Relaxed structures from a DFT study of N on As's site next to a vacancy of As in GaAs (F-43m)

They can include metastable forms, forms that only their symmetry keeps from distorting, and reference structures, such as a clean host or a free molecule. Many lattices were held, and may come from another functional. Learned potentials proposed many of the starting structures, and made any amorphous part.

A supercell with the defect (30 As, 32 Ga and 1 N atoms, charge -1), relaxed in r2SCAN:
63
Lattice="0 0 -11.3358 11.3362 0 0 0 -11.3362 0" pbc="T T T"
Ga 0.061 -5.633 -11.274
Ga 5.671 -5.582 -11.312
Ga 2.83 -2.879 -11.268
Ga 8.409 -2.847 -11.293
As 7.131 -9.974 -9.956
As 1.389 -9.879 -9.94
As 4.309 -7.134 -9.923
As 9.9 -7.034 -9.913
As 9.959 -1.462 -9.91
As 4.219 -1.393 -9.878
As 1.616 -4.369 -9.729
As 6.891 -4.139 -9.728
Ga 2.783 -11.282 -8.503
Ga 5.729 -8.594 -8.504
Ga 11.332 -8.444 -8.51
Ga 8.436 -5.628 -8.509
Ga 0.107 -2.877 -8.471
Ga 8.521 -0.018 -8.484
Ga 3.273 -5.761 -8.11
Ga 5.269 -2.722 -8.056
As 9.922 -9.893 -7.069
As 7.064 -7.105 -7.101
As 9.914 -4.239 -7.086
As 4.254 -9.974 -7.018
As 1.455 -7.09 -7.039
As 1.459 -1.379 -7.021
As 7.03 -1.355 -6.983
Ga 5.243 -5.714 -6.106
Ga 8.473 -8.486 -5.663
Ga 0.073 -5.589 -5.667
Ga 8.439 -2.859 -5.675
Ga 3.351 -2.488 -5.746
Ga 11.306 -0.011 -5.654
Ga 2.8 -8.563 -5.614
Ga 5.516 -0.117 -5.415
As 6.805 -4.246 -4.477
As 1.623 -4.106 -4.385
As 4.225 -7.093 -4.27
As 9.93 -7.035 -4.261
N 4.313 -1.331 -4.253
As 1.448 -10.028 -4.206
As 7.053 -9.921 -4.201
As 9.888 -1.455 -4.24
Ga 5.454 -2.631 -3.108
Ga 3.07 -0.223 -3.039
Ga 2.836 -5.621 -2.88
Ga 8.387 -5.588 -2.921
Ga 0.063 -2.839 -2.868
Ga 0.022 -8.502 -2.827
Ga 5.659 -8.46 -2.813
Ga 8.492 -0.008 -2.816
As 4.26 -9.976 -1.472
As 4.248 -4.165 -1.485
As 1.517 -1.451 -1.459
As 7.012 -1.456 -1.498
As 9.929 -9.92 -1.418
As 1.433 -7.044 -1.431
As 7.077 -7.024 -1.407
As 9.902 -4.24 -1.421
Ga 2.827 -8.508 -0.039
Ga 8.513 -8.473 -0.017
Ga 0.035 -0.021 -0.041
Ga 5.666 -0.031 -0.015

A supercell with the defect (30 As, 32 Ga and 1 N atoms, charge -1), relaxed in HSE06:
63
Lattice="0 0 -11.3358 11.3362 0 0 0 -11.3362 0" pbc="T T T"
Ga 0.06 -5.631 -11.277
Ga 5.671 -5.579 -11.309
Ga 2.831 -2.881 -11.271
Ga 8.404 -2.848 -11.29
As 7.13 -9.971 -9.955
As 1.391 -9.879 -9.941
As 4.308 -7.137 -9.925
As 9.9 -7.032 -9.913
As 9.959 -1.462 -9.911
As 4.219 -1.395 -9.876
As 1.616 -4.369 -9.729
As 6.884 -4.136 -9.719
Ga 2.783 -11.286 -8.502
Ga 5.724 -8.597 -8.502
Ga 11.333 -8.446 -8.509
Ga 8.435 -5.627 -8.508
Ga 0.106 -2.878 -8.47
Ga 8.523 -0.016 -8.483
Ga 3.269 -5.769 -8.113
Ga 5.268 -2.707 -8.042
As 9.922 -9.891 -7.07
As 7.06 -7.105 -7.103
As 9.914 -4.24 -7.085
As 4.255 -9.98 -7.015
As 1.453 -7.091 -7.04
As 1.46 -1.382 -7.02
As 7.035 -1.351 -6.979
Ga 5.24 -5.714 -6.107
Ga 3.366 -2.485 -5.754
Ga 8.471 -8.487 -5.662
Ga 0.075 -5.589 -5.666
Ga 8.44 -2.862 -5.671
Ga 11.307 -0.01 -5.655
Ga 2.798 -8.565 -5.615
Ga 5.516 -0.123 -5.408
As 6.8 -4.249 -4.479
As 1.631 -4.102 -4.393
As 4.225 -7.094 -4.273
As 9.93 -7.035 -4.261
N 4.314 -1.333 -4.256
As 1.45 -10.03 -4.204
As 7.052 -9.923 -4.2
As 9.888 -1.453 -4.241
Ga 5.45 -2.628 -3.114
Ga 3.075 -0.231 -3.045
Ga 2.836 -5.62 -2.882
Ga 8.386 -5.587 -2.923
Ga 0.066 -2.84 -2.873
Ga 0.022 -8.503 -2.828
Ga 5.661 -8.46 -2.811
Ga 8.494 -0.008 -2.812
As 4.258 -9.979 -1.476
As 4.25 -4.164 -1.488
As 1.519 -1.45 -1.462
As 7.009 -1.457 -1.499
As 9.93 -9.918 -1.415
As 1.432 -7.042 -1.433
As 7.077 -7.022 -1.406
As 9.9 -4.237 -1.423
Ga 2.829 -8.509 -0.043
Ga 8.512 -8.47 -0.014
Ga 0.038 -0.021 -0.04
Ga 5.667 -0.031 -0.013

A supercell with the defect (30 As, 32 Ga and 1 N atoms, charge -1), relaxed in PBEsol:
63
Lattice="0 0 -11.3358 11.3362 0 0 0 -11.3362 0" pbc="T T T"
Ga 0.057 -5.631 -11.281
Ga 5.677 -5.58 -11.317
Ga 2.829 -2.883 -11.263
Ga 8.409 -2.843 -11.292
As 7.126 -9.973 -9.955
As 1.398 -9.884 -9.934
As 4.313 -7.123 -9.918
As 9.903 -7.034 -9.914
As 9.965 -1.464 -9.908
As 4.231 -1.411 -9.871
As 1.621 -4.385 -9.726
As 6.89 -4.138 -9.726
Ga 2.797 -11.294 -8.5
Ga 5.732 -8.588 -8.493
Ga 0.004 -8.443 -8.513
Ga 8.437 -5.632 -8.509
Ga 0.115 -2.884 -8.471
Ga 8.516 -0.023 -8.486
Ga 3.286 -5.726 -8.111
Ga 5.248 -2.779 -8.052
As 9.92 -9.892 -7.071
As 7.057 -7.09 -7.09
As 9.915 -4.239 -7.089
As 4.259 -9.977 -7.014
As 1.47 -7.076 -7.045
As 1.461 -1.384 -7.016
As 7.012 -1.372 -6.99
Ga 5.239 -5.662 -6.115
Ga 8.467 -8.486 -5.667
Ga 0.076 -5.587 -5.669
Ga 8.442 -2.855 -5.679
Ga 3.327 -2.492 -5.715
Ga 11.304 -0.006 -5.654
Ga 2.808 -8.555 -5.611
Ga 5.511 -0.132 -5.412
As 6.797 -4.237 -4.488
As 1.624 -4.105 -4.38
As 4.241 -7.08 -4.279
As 9.928 -7.033 -4.266
N 4.306 -1.335 -4.253
As 1.45 -10.027 -4.205
As 7.049 -9.926 -4.205
As 9.887 -1.453 -4.24
Ga 5.447 -2.627 -3.113
Ga 3.071 -0.226 -3.039
Ga 2.843 -5.628 -2.88
Ga 8.379 -5.58 -2.932
Ga 0.058 -2.834 -2.863
Ga 0.02 -8.5 -2.829
Ga 5.657 -8.461 -2.814
Ga 8.49 -0.005 -2.814
As 4.259 -9.976 -1.47
As 4.248 -4.162 -1.488
As 1.522 -1.453 -1.457
As 7.009 -1.459 -1.5
As 9.932 -9.92 -1.415
As 1.433 -7.043 -1.431
As 7.08 -7.024 -1.412
As 9.895 -4.241 -1.426
Ga 2.826 -8.504 -0.035
Ga 8.512 -8.473 -0.016
Ga 0.04 -0.021 -0.04
Ga 5.663 -0.035 -0.012

A supercell with the defect (30 As, 32 Ga and 1 N atoms, charge -1), relaxed in RPBE:
63
Lattice="0 0 -11.3358 11.3362 0 0 0 -11.3362 0" pbc="T T T"
Ga 0.06 -5.626 -11.277
Ga 5.678 -5.572 -11.308
Ga 2.831 -2.886 -11.257
Ga 8.398 -2.851 -11.279
As 7.129 -9.971 -9.958
As 1.393 -9.882 -9.94
As 4.309 -7.12 -9.917
As 9.899 -7.029 -9.914
As 9.966 -1.47 -9.91
As 4.24 -1.426 -9.857
As 1.631 -4.393 -9.715
As 6.864 -4.121 -9.7
Ga 2.794 -11.294 -8.508
Ga 5.728 -8.588 -8.494
Ga 0.002 -8.438 -8.513
Ga 8.425 -5.626 -8.513
Ga 0.117 -2.885 -8.474
Ga 8.515 -0.029 -8.489
Ga 3.298 -5.709 -8.104
Ga 5.199 -2.796 -7.988
As 9.919 -9.892 -7.073
As 1.473 -7.071 -7.051
As 7.053 -7.085 -7.086
As 9.912 -4.239 -7.092
As 4.258 -9.977 -7.017
As 1.462 -1.388 -7.017
As 7.009 -1.375 -6.998
Ga 5.234 -5.644 -6.123
Ga 3.345 -2.517 -5.753
Ga 8.469 -8.481 -5.662
Ga 0.08 -5.582 -5.673
Ga 8.44 -2.856 -5.68
Ga 11.302 -0.008 -5.654
Ga 2.805 -8.554 -5.614
Ga 5.519 -0.125 -5.419
As 6.793 -4.245 -4.49
As 1.641 -4.097 -4.402
As 4.247 -7.076 -4.286
As 9.934 -7.027 -4.265
N 4.306 -1.344 -4.261
As 1.449 -10.025 -4.201
As 7.055 -9.924 -4.203
As 9.889 -1.46 -4.238
Ga 5.449 -2.636 -3.11
Ga 3.067 -0.229 -3.04
Ga 2.844 -5.623 -2.888
Ga 8.378 -5.575 -2.938
Ga 0.068 -2.843 -2.869
Ga 0.019 -8.497 -2.831
Ga 5.66 -8.457 -2.811
Ga 8.493 -0.01 -2.812
As 4.256 -9.98 -1.469
As 4.252 -4.164 -1.486
As 1.524 -1.455 -1.455
As 7.011 -1.469 -1.5
As 9.932 -9.92 -1.416
As 1.433 -7.036 -1.436
As 7.082 -7.016 -1.408
As 9.895 -4.24 -1.423
Ga 2.828 -8.501 -0.039
Ga 8.513 -8.47 -0.019
Ga 0.039 -0.025 -0.044
Ga 5.664 -0.044 -0.007
